Relaxed structures from a DFT study of O on P's site next to a vacancy of In in InP (F-43m)

They can include metastable forms and reference structures, such as a clean host or a free molecule. Learned potentials proposed many of the starting structures, and made any amorphous part.

A periodic cell (In127OP127, charge -1, net moment 1 μB), relaxed in HSE06:
255
Lattice="-11.8042 11.8042 11.8042 11.8042 -11.8042 11.8042 11.8042 11.8042 -11.8042" pbc="T T T"
P 10.327 13.277 -10.329
P 7.383 7.375 -7.373
P 13.267 7.386 -7.387
P 10.327 10.334 -7.382
In 11.803 5.903 -5.905
In 8.856 8.857 -5.903
In 5.904 11.803 -5.905
P 13.278 4.425 -4.425
P 10.331 7.379 -4.425
P 7.382 10.333 -4.424
In 5.905 2.95 -2.95
In 2.948 5.903 -2.95
In 8.856 5.899 -2.953
In 5.904 8.854 -2.955
In 11.809 8.864 -2.957
In 8.869 11.819 -2.959
In 5.904 14.759 -2.957
In 14.752 5.906 -2.949
In 2.95 17.707 -2.949
P 1.472 1.474 -1.468
P 7.381 1.473 -1.472
P 4.426 4.425 -1.474
P 10.326 4.419 -1.472
P 16.228 4.425 -1.475
P 7.379 7.375 -1.478
P 13.276 7.381 -1.473
P 4.421 10.326 -1.479
P 10.336 10.337 -1.478
P 7.373 13.278 -1.482
P 4.425 16.229 -1.472
P 1.475 19.183 -1.47
In 5.896 0.024 0.028
In 14.755 2.942 -0.001
In 20.651 2.94 -0.001
In 2.949 2.954 0.012
In 8.844 2.952 0.013
In 0.001 5.901 0.012
In 5.901 5.904 0.003
In 11.802 5.901 0.002
In 2.952 8.847 0.002
In 8.864 8.856 -0.012
In -0.001 11.795 0.011
In 5.898 11.807 -0.01
In 2.946 14.752 0.003
In 8.853 14.752 -0.009
P 16.237 1.435 1.439
P 1.476 -1.462 1.486
P 7.38 -1.469 1.481
P 4.431 1.514 1.517
P 10.328 1.469 1.475
P 1.477 4.429 1.488
P 7.365 4.43 1.493
P 13.275 4.419 1.477
P -1.443 7.385 1.51
P 4.428 7.378 1.48
P 10.323 7.377 1.481
P 1.478 10.315 1.489
P 7.39 10.34 1.457
P -1.476 13.277 1.476
P 4.423 13.272 1.481
P 1.469 16.229 1.478
In 14.755 -0.008 2.945
In 20.648 -0.01 2.936
In 17.706 2.927 2.928
In 14.757 5.899 2.948
In 5.923 8.867 2.929
In 11.815 8.857 2.939
In 8.862 11.812 2.941
In 5.898 14.761 2.946
In -0.024 20.659 2.93
In 5.896 -2.939 2.959
In 2.941 0.029 2.978
In 8.837 0.02 2.966
In -0.002 2.946 2.968
In 5.871 3.02 3.031
In 11.79 2.952 2.959
In -2.94 5.897 2.958
In 2.954 5.903 2.972
In 8.839 5.908 2.964
In 0.064 8.825 3.022
In -2.937 11.794 2.959
In 2.955 11.786 2.962
In 0 14.745 2.957
In 2.944 17.71 2.953
P 7.371 -4.421 4.432
P 13.278 -4.425 4.429
P 4.425 -1.46 4.436
P 10.322 -1.469 4.424
P 16.231 -1.48 4.425
P 7.358 1.497 4.445
P 13.275 1.473 4.422
P 19.182 1.471 4.42
P -1.466 4.436 4.432
P 10.311 4.43 4.439
P 16.234 4.412 4.412
P 7.371 7.404 4.433
P 13.281 7.376 4.424
P -1.461 10.31 4.438
P 4.457 10.319 4.429
P 10.347 10.34 4.414
P -4.42 13.275 4.426
P 1.483 13.266 4.434
P 7.388 13.294 4.416
P -1.474 16.229 4.425
P 4.422 16.232 4.429
P 1.492 1.516 4.461
P 4.4 4.508 4.535
P 1.547 7.351 4.526
In 5.896 -5.898 5.908
In 11.8 -5.898 5.904
In 2.941 -2.94 5.901
In 8.844 -2.939 5.908
In 14.748 -2.945 5.904
In -0.001 0.022 5.898
In 5.87 0.038 5.934
In 11.776 0.024 5.907
In -2.936 2.947 5.897
In 14.754 2.95 5.898
In 8.773 3.02 5.932
In 11.8 5.905 5.903
In 17.708 5.893 5.897
In -2.948 8.834 5.907
In 8.874 8.867 5.88
In 0.06 11.737 5.911
In -5.9 11.803 5.9
In 5.92 11.817 5.883
In -2.929 14.731 5.902
In 2.953 14.751 5.907
In -5.898 17.697 5.899
In 2.852 3.063 6.035
In 0.079 5.788 5.987
In 5.803 6.107 6
In 3.172 8.734 5.981
O 4.783 7.729 7.02
P -1.474 7.345 7.35
P 7.374 10.318 7.347
P 7.375 -7.376 7.382
P 13.276 -7.38 7.379
P 4.422 -4.418 7.381
P 10.322 -4.421 7.379
P 16.23 -4.428 7.375
P 1.475 -1.462 7.377
P 7.368 -1.46 7.378
P 13.263 -1.462 7.374
P -1.459 1.495 7.386
P 4.41 1.523 7.394
P 10.287 1.514 7.372
P 16.229 1.475 7.376
P -4.422 4.425 7.374
P 13.278 4.425 7.377
P 7.268 4.508 7.403
P -7.376 7.376 7.377
P 10.323 7.378 7.375
P 1.572 10.23 7.372
P -4.426 10.324 7.376
P -1.439 13.239 7.371
P -7.376 13.279 7.379
P 4.427 13.268 7.376
P 10.322 13.272 7.38
P -4.413 16.216 7.374
P 1.623 4.629 7.584
In 5.822 8.733 8.632
In 0.09 3.028 8.776
In 8.831 5.903 8.85
In -0.002 8.815 8.81
In 8.841 11.785 8.848
In 11.8 -8.857 8.857
In 8.851 -5.899 8.86
In 5.903 -2.94 8.862
In 11.795 -2.942 8.857
In 2.947 0.034 8.856
In 8.825 0.029 8.863
In 14.749 0.003 8.852
In 11.791 2.954 8.854
In -2.942 5.901 8.86
In 11.801 8.847 8.851
In -5.905 8.859 8.859
In -8.853 11.807 8.859
In -2.946 11.796 8.853
In 2.95 11.784 8.854
In 0 14.746 8.852
In 5.896 14.751 8.851
In 5.769 3.063 8.951
P 4.219 4.629 10.181
P 4.432 10.23 10.232
P 10.325 -7.379 10.334
P 7.386 -4.418 10.341
P 13.273 -4.425 10.328
P 4.427 -1.462 10.328
P 10.317 -1.462 10.327
P 1.477 1.506 10.326
P 7.343 1.516 10.312
P 13.271 1.474 10.331
P -1.48 4.396 10.311
P 10.315 4.429 10.327
P -4.43 7.379 10.33
P 7.277 7.351 10.256
P -7.375 10.342 10.344
P -1.462 10.31 10.316
P 10.315 10.315 10.325
P 1.478 13.267 10.325
P 7.369 13.266 10.321
P 1.379 7.413 10.425
In 3.027 3.028 11.713
In 5.816 5.788 11.725
In 8.781 8.825 11.739
In 5.892 11.737 11.744
In 5.904 -5.901 11.804
In 2.956 -2.94 11.798
In 8.873 -2.949 11.827
In 0.019 0.026 11.784
In 5.905 0.022 11.804
In 8.835 2.946 11.805
In -0.027 5.825 11.831
In -5.905 5.906 11.807
In 11.792 5.901 11.802
In 2.994 8.815 11.806
In -8.857 8.862 11.812
In -2.95 8.851 11.804
In 0.002 11.79 11.801
In 11.792 11.795 11.804
P 10.293 7.385 13.246
P 7.379 -7.379 13.278
P 4.424 -4.425 13.276
P 1.477 -1.467 13.271
P 7.381 -1.47 13.281
P -1.471 1.48 13.275
P 4.417 1.495 13.263
P -4.428 4.427 13.277
P 1.493 4.396 13.284
P 7.371 4.436 13.269
P 4.454 7.345 13.278
P -7.38 7.383 13.285
P -1.48 7.372 13.283
P 1.487 10.31 13.265
P 7.365 10.31 13.264
In 2.958 0.015 14.738
In 5.907 2.947 14.74
In 2.944 5.901 14.745
In 8.845 5.897 14.744
In 5.902 -2.947 14.752
In 0.008 2.948 14.754
In -2.959 5.902 14.763
In 5.897 8.834 14.752
In 0 8.851 14.753
P 7.373 -4.429 16.224
P 4.424 -1.471 16.225
P 1.481 1.474 16.235
P -1.474 4.427 16.232
P 4.43 4.425 16.225
In 2.954 -2.95 17.703
In 0.009 0.003 17.709
In -2.947 2.957 17.709
In 2.956 2.955 17.703
P 1.478 -1.478 19.187

A periodic cell (In127OP127, charge -2), relaxed in HSE06:
255
Lattice="-11.8042 11.8042 11.8042 11.8042 -11.8042 11.8042 11.8042 11.8042 -11.8042" pbc="T T T"
P 10.322 10.323 -7.378
In 8.825 8.822 -5.932
In 14.75 8.852 -5.902
In 11.797 11.798 -5.903
In 8.83 14.727 -5.904
P 10.322 7.376 -4.432
P 16.23 7.374 -4.427
P 7.359 10.308 -4.446
P 10.322 13.273 -4.425
In 8.838 5.893 -2.968
In 5.834 8.822 -3.033
In 11.797 8.851 -2.957
In 8.835 11.788 -2.966
In 5.901 14.74 -2.962
In 14.753 5.896 -2.95
In 2.956 17.708 -2.95
P 4.424 4.428 -1.493
P 10.325 4.424 -1.478
P 16.234 4.418 -1.478
P 7.342 7.382 -1.516
P 13.278 7.377 -1.477
P 4.422 10.313 -1.494
P 10.322 10.329 -1.482
P 7.378 13.275 -1.479
P 4.434 16.227 -1.478
P 1.475 19.182 -1.477
In 8.864 2.936 0.001
In 14.758 2.935 0.002
In 2.954 2.953 -0.015
In 0.004 5.904 -0.006
In 5.9 5.898 -0.015
In 11.801 5.9 -0.003
In 2.948 8.848 -0.006
In 8.83 8.85 -0.027
In -0.004 11.812 0.01
In 5.901 11.793 -0.015
In 2.953 14.751 -0.004
P 4.43 1.472 1.468
P 10.343 1.457 1.479
P 16.229 1.457 1.477
P 22.129 1.473 1.474
P 1.477 4.423 1.473
P 7.38 4.422 1.468
P 13.281 4.424 1.473
P 19.185 4.418 1.472
P -1.475 7.374 1.477
P 4.429 7.375 1.473
P 10.317 7.382 1.462
P 1.478 10.328 1.477
P 7.38 10.331 1.474
P 4.434 13.276 1.472
P 1.474 16.226 1.472
In 2.949 0 2.946
In 20.642 -0.017 2.942
In -0.003 2.947 2.95
In 5.905 2.947 2.949
In 17.704 2.935 2.948
In 8.852 5.904 2.946
In 14.757 5.903 2.949
In 5.905 8.856 2.95
In 11.802 8.861 2.941
In 8.87 11.818 2.942
In 5.917 14.757 2.948
In 2.95 17.704 2.949
In -0.009 20.658 2.941
In 5.908 -2.956 2.954
In 8.871 -0.019 2.957
In 14.754 -0.033 2.952
In 11.808 2.944 2.954
In -2.952 5.896 2.953
In 2.953 5.899 2.952
In 0 8.852 2.956
In 2.956 11.805 2.953
In -0.009 14.757 2.957
In 11.914 -3.061 3.154
P 7.387 -4.427 4.427
P 16.158 -1.587 4.399
P 4.425 -1.476 4.424
P 10.341 -1.489 4.45
P 19.146 1.435 4.432
P 1.474 1.473 4.427
P 7.385 1.467 4.425
P 13.28 1.465 4.427
P -1.487 4.412 4.432
P 4.43 4.422 4.428
P 10.329 4.427 4.424
P 16.233 4.424 4.425
P -4.425 7.378 4.428
P 1.477 7.375 4.431
P 7.379 7.378 4.427
P 13.281 7.382 4.425
P -1.479 10.331 4.425
P 4.44 10.339 4.432
P 10.334 10.334 4.426
P 1.475 13.277 4.428
P 7.418 13.314 4.432
P -1.485 16.229 4.427
P 4.429 16.227 4.425
P 1.47 19.179 4.425
O 12.923 -4.07 4.783
In 11.914 -5.7 5.792
In 14.552 -3.061 5.792
In 5.908 -5.9 5.898
In 8.84 -2.935 5.918
In 17.638 -0.082 5.871
In 5.892 0.008 5.906
In 11.788 0.012 5.918
In 14.752 2.944 5.898
In 2.945 2.953 5.911
In 8.844 2.96 5.906
In -5.899 5.9 5.905
In -0.002 5.891 5.911
In 5.899 5.907 5.911
In 11.804 5.906 5.902
In -2.945 8.852 5.909
In 2.961 8.854 5.911
In 8.859 8.86 5.901
In -5.898 11.821 5.905
In 0.001 11.798 5.909
In 5.929 11.826 5.9
In -2.969 14.75 5.905
In 2.952 14.752 5.905
In -0.009 17.695 5.904
P 16.158 -4.455 7.266
P 10.342 -4.404 7.364
P 1.477 -1.473 7.381
P 7.363 -1.466 7.388
P 13.256 -1.489 7.365
P 4.425 1.481 7.384
P 10.318 1.489 7.388
P 16.227 1.457 7.363
P -4.424 4.424 7.381
P 1.475 4.425 7.387
P 7.371 4.427 7.384
P 13.282 4.427 7.378
P -7.364 7.382 7.389
P -1.47 7.377 7.384
P 4.427 7.378 7.387
P 10.325 7.375 7.381
P -4.421 10.329 7.384
P 1.476 10.323 7.384
P 7.384 10.334 7.379
P -1.477 13.273 7.384
P 4.428 13.277 7.381
P -4.445 16.243 7.36
P 1.47 16.216 7.389
In 8.871 -5.896 8.835
In 14.754 -5.901 8.82
In 14.748 -0.019 8.835
In 11.805 8.86 8.847
In 8.868 11.822 8.838
In -5.897 14.75 8.831
In 5.917 14.756 8.842
In 5.892 -2.948 8.862
In 11.788 -2.936 8.866
In 2.942 0.015 8.869
In 8.84 0.012 8.866
In -0.003 2.945 8.871
In 5.881 2.971 8.881
In 11.801 2.96 8.862
In -2.934 5.893 8.868
In 2.954 5.898 8.888
In 8.837 5.91 8.869
In 0.03 8.823 8.881
In -5.875 8.85 8.876
In 5.907 8.856 8.87
In -2.936 11.788 8.871
In 2.96 11.787 8.868
In 0.002 14.727 8.876
P 10.343 -7.374 10.31
P 7.385 -4.429 10.321
P 13.279 -4.427 10.319
P 4.425 -1.47 10.335
P 10.318 -1.466 10.343
P 1.487 1.493 10.347
P 7.37 1.483 10.336
P 13.281 1.467 10.321
P -1.459 4.438 10.346
P 10.322 4.427 10.335
P 7.359 7.365 10.347
P -7.376 10.332 10.326
P -1.456 10.309 10.347
P 4.414 10.311 10.346
P 10.328 10.334 10.323
P -4.423 13.276 10.328
P 7.381 13.278 10.325
P 4.424 4.429 10.357
P -4.386 7.382 10.364
P 1.486 7.367 10.362
P 1.47 13.239 10.364
In 8.864 -8.853 11.789
In 5.906 -5.905 11.801
In 2.945 -2.943 11.807
In 8.844 -2.948 11.814
In -0.004 0.017 11.799
In 5.881 0.027 11.825
In -2.929 2.945 11.799
In 8.825 2.971 11.825
In -5.887 5.898 11.807
In 11.795 5.907 11.807
In -8.852 8.856 11.802
In 8.836 8.856 11.799
In -5.888 11.793 11.805
In 5.907 11.782 11.799
In 2.881 3.039 11.893
In 0.117 5.795 11.887
In 5.813 5.972 11.893
In 3.058 8.736 11.887
In -2.869 8.822 11.872
In 0.031 11.722 11.872
P 4.43 -4.426 13.276
P 1.475 -1.467 13.279
P 7.371 -1.469 13.281
P -1.459 1.492 13.292
P 4.424 1.504 13.282
P 10.322 1.481 13.281
P -4.409 4.428 13.281
P 7.348 4.429 13.282
P -7.376 7.375 13.277
P 10.319 7.377 13.279
P -10.334 10.339 13.266
P -4.408 10.313 13.283
P 7.36 10.311 13.292
P 1.665 4.595 13.449
P 4.257 7.187 13.449
P -1.365 7.35 13.352
P 1.503 10.217 13.352
In 0.117 3.033 14.648
In 5.819 8.736 14.648
In 5.899 -2.943 14.761
In 2.954 0.034 14.752
In 8.837 0.015 14.765
In 5.812 3.04 14.825
In -2.919 5.903 14.756
In 8.818 5.898 14.752
P 4.256 4.596 16.04
P 4.427 -1.466 16.231
P 1.485 1.508 16.22
P 7.358 1.494 16.219
P -1.365 4.499 16.203
P 7.344 7.367 16.22
In 3.058 3.034 17.589
In 5.819 5.794 17.588
In 2.961 -2.943 17.708
In 0.03 0.027 17.676
In -2.869 3.018 17.675
P 1.503 4.499 19.071
P 1.476 -1.47 19.176
P -1.456 1.493 19.162
P 4.414 1.493 19.164
P -4.408 4.43 19.167
In 2.96 0.014 20.64
In 0.031 3.019 20.575
P 1.47 1.51 22.092
In 0.002 0.022 23.581

A periodic cell (In127OP127, charge -1, net moment 1 μB), relaxed in DD-r2SCAN (10.3% exact exchange):
255
Lattice="-11.784 11.784 11.784 11.784 -11.784 11.784 11.784 11.784 -11.784" pbc="T T T"
P 10.311 13.254 -10.312
P 7.373 7.362 -7.361
P 10.311 10.316 -7.37
In 8.843 8.841 -5.893
In 5.895 11.782 -5.895
P 13.257 4.417 -4.418
P 4.42 7.363 -4.422
P 10.315 7.366 -4.418
P 7.372 10.316 -4.417
In 5.896 8.839 -2.95
In 11.791 8.848 -2.952
In 8.857 11.8 -2.954
In 5.895 14.733 -2.952
In 2.945 5.891 -2.946
In 8.842 5.888 -2.949
In 14.728 5.895 -2.945
In 2.946 17.675 -2.945
P 1.471 1.47 -1.466
P 4.42 4.416 -1.473
P 10.31 4.41 -1.47
P 16.202 4.417 -1.473
P 7.368 7.362 -1.476
P 13.255 7.367 -1.471
P 4.414 10.307 -1.478
P 10.32 10.319 -1.476
P 7.361 13.255 -1.48
P 4.418 16.2 -1.47
P 1.474 19.149 -1.468
In 5.888 0.023 0.027
In 2.946 2.948 0.011
In 8.831 2.946 0.013
In 14.731 2.936 -0.001
In 20.616 2.934 -0.002
In 0.002 5.89 0.01
In 5.892 5.893 0.002
In 11.782 5.891 0.001
In 2.948 8.831 0.001
In 8.85 8.841 -0.012
In 0.001 11.774 0.01
In 5.889 11.786 -0.01
In 2.943 14.725 0.003
In 8.839 14.726 -0.01
P 16.21 1.431 1.434
P 1.475 -1.459 1.483
P 7.369 -1.468 1.477
P 4.426 1.511 1.513
P 10.312 1.464 1.471
P 1.475 4.42 1.484
P 7.353 4.421 1.489
P 13.254 4.41 1.474
P -1.439 7.372 1.506
P 4.422 7.364 1.476
P 10.305 7.363 1.478
P 1.477 10.296 1.485
P 7.378 10.32 1.454
P 4.416 13.247 1.479
P -1.472 13.254 1.473
P 1.468 16.2 1.475
In 14.731 -0.012 2.937
In 20.614 -0.011 2.931
In 17.676 2.92 2.922
In 14.733 5.888 2.941
In 11.796 8.841 2.933
In 5.913 8.85 2.925
In 8.848 11.79 2.936
In 5.889 14.734 2.941
In 2.94 17.679 2.947
In -0.022 20.624 2.924
In 5.888 -2.934 2.953
In 2.938 0.03 2.973
In 8.824 0.018 2.96
In -0.001 2.94 2.962
In 11.771 2.946 2.953
In 5.863 3.015 3.026
In -2.935 5.887 2.951
In 2.949 5.892 2.965
In 8.823 5.897 2.96
In 0.065 8.809 3.016
In -2.931 11.773 2.953
In 2.952 11.763 2.958
In 0.001 14.718 2.951
P 7.361 -4.415 4.422
P 13.257 -4.419 4.421
P 4.419 -1.458 4.427
P 10.307 -1.468 4.414
P 16.205 -1.478 4.417
P 7.347 1.493 4.436
P 13.254 1.468 4.412
P 19.15 1.467 4.411
P -1.463 4.427 4.423
P 10.294 4.421 4.43
P 16.207 4.403 4.403
P 7.356 7.388 4.428
P 13.259 7.362 4.415
P -1.458 10.292 4.43
P 4.448 10.297 4.424
P 10.329 10.32 4.406
P 1.481 13.242 4.426
P -4.412 13.251 4.417
P 7.375 13.269 4.408
P -1.47 16.2 4.417
P 4.416 16.204 4.421
P 1.461 19.157 4.409
P 1.491 1.515 4.454
P 4.393 4.5 4.527
P 1.544 7.337 4.517
In 5.887 -5.888 5.896
In 11.782 -5.889 5.893
In 2.938 -2.935 5.89
In 8.83 -2.934 5.896
In 14.724 -2.941 5.893
In 0.001 0.022 5.887
In 5.861 0.038 5.923
In 11.757 0.023 5.895
In -2.93 2.941 5.886
In 14.73 2.943 5.886
In 8.758 3.015 5.921
In 11.782 5.893 5.892
In 17.679 5.882 5.885
In -2.943 8.819 5.895
In 8.859 8.85 5.87
In 0.062 11.715 5.901
In -5.889 11.782 5.888
In 5.91 11.793 5.874
In -2.922 14.704 5.891
In 2.949 14.724 5.896
In -5.886 17.666 5.889
In 0.001 17.677 5.889
In 2.849 3.061 6.026
In 0.077 5.779 5.974
In 5.79 6.094 5.994
In 3.165 8.713 5.974
O 4.771 7.71 7.013
P -1.472 7.332 7.335
P 7.36 10.297 7.335
P 7.363 -7.364 7.368
P 4.416 -4.412 7.367
P 10.306 -4.415 7.366
P 1.475 -1.46 7.363
P 7.356 -1.458 7.364
P 13.241 -1.46 7.36
P -1.453 1.495 7.374
P 4.403 1.521 7.381
P 10.27 1.511 7.358
P 16.202 1.471 7.362
P -4.414 4.417 7.36
P 13.257 4.416 7.363
P 7.257 4.5 7.391
P -7.362 7.363 7.363
P 10.307 7.364 7.362
P 1.57 10.21 7.359
P -4.418 10.306 7.363
P -1.435 13.215 7.357
P 4.421 13.244 7.363
P 10.305 13.247 7.367
P -7.362 13.255 7.365
P -4.404 16.187 7.361
P 1.622 4.629 7.57
In 5.809 8.713 8.619
In 11.781 -8.843 8.841
In 8.837 -5.889 8.843
In 5.894 -2.935 8.846
In 11.776 -2.937 8.84
In 2.943 0.033 8.84
In 8.81 0.03 8.846
In 14.725 0.001 8.836
In 11.773 2.948 8.838
In 0.094 3.027 8.761
In -2.936 5.89 8.843
In 8.818 5.892 8.835
In -5.894 8.843 8.844
In 0.004 8.791 8.795
In 11.782 8.831 8.835
In -8.836 11.785 8.843
In -2.938 11.772 8.837
In 2.945 11.763 8.838
In 8.826 11.763 8.832
In -5.886 14.727 8.838
In 0.001 14.72 8.837
In 5.887 14.724 8.835
In 5.758 3.061 8.935
P 4.213 4.629 10.161
P 7.266 7.337 10.239
P 4.424 10.21 10.213
P 10.308 -7.367 10.315
P 7.375 -4.411 10.322
P 13.251 -4.418 10.309
P 4.421 -1.46 10.309
P 10.3 -1.459 10.308
P 1.476 1.504 10.307
P 7.33 1.515 10.292
P 13.25 1.47 10.313
P -1.477 4.388 10.293
P 10.3 4.42 10.309
P -4.421 7.365 10.311
P -7.361 10.324 10.326
P -1.454 10.288 10.296
P 10.298 10.296 10.307
P 1.477 13.244 10.307
P 7.358 13.242 10.302
P -4.413 13.252 10.314
P 1.395 7.382 10.389
In 3.022 3.027 11.69
In 5.809 5.779 11.706
In 8.768 8.809 11.718
In 5.883 11.715 11.722
In 5.895 -5.891 11.783
In 2.952 -2.936 11.777
In 8.859 -2.944 11.806
In 0.02 0.026 11.763
In 5.896 0.022 11.782
In 8.822 2.94 11.784
In -0.019 5.817 11.803
In -5.894 5.895 11.786
In 11.774 5.89 11.782
In -8.841 8.847 11.792
In -2.942 8.835 11.782
In 2.989 8.791 11.78
In 0.004 11.767 11.78
In 11.774 11.774 11.783
P 1.476 -1.465 13.247
P 4.41 1.495 13.237
P 7.361 4.427 13.247
P 10.277 7.372 13.223
P 1.488 10.288 13.238
P 7.354 10.292 13.241
P 7.367 -7.368 13.254
P 4.418 -4.418 13.252
P 7.369 -1.468 13.257
P -1.468 1.476 13.252
P -4.419 4.418 13.254
P 1.491 4.388 13.26
P 4.448 7.332 13.256
P -7.366 7.369 13.262
P -1.473 7.357 13.256
In 5.892 -2.942 14.725
In 2.954 0.016 14.711
In 0.009 2.942 14.728
In 5.898 2.941 14.713
In -2.951 5.891 14.734
In 2.94 5.89 14.719
In 8.832 5.887 14.719
In 0.001 8.835 14.726
In 5.888 8.819 14.727
P 7.36 -4.422 16.195
P 4.417 -1.468 16.196
P 1.479 1.471 16.206
P -1.47 4.418 16.203
P 4.424 4.417 16.197
In 2.95 -2.945 17.671
In 0.01 0.002 17.678
In 2.952 2.949 17.672
In -2.941 2.951 17.678
P 1.47 4.416 19.149
P 1.477 -1.477 19.153
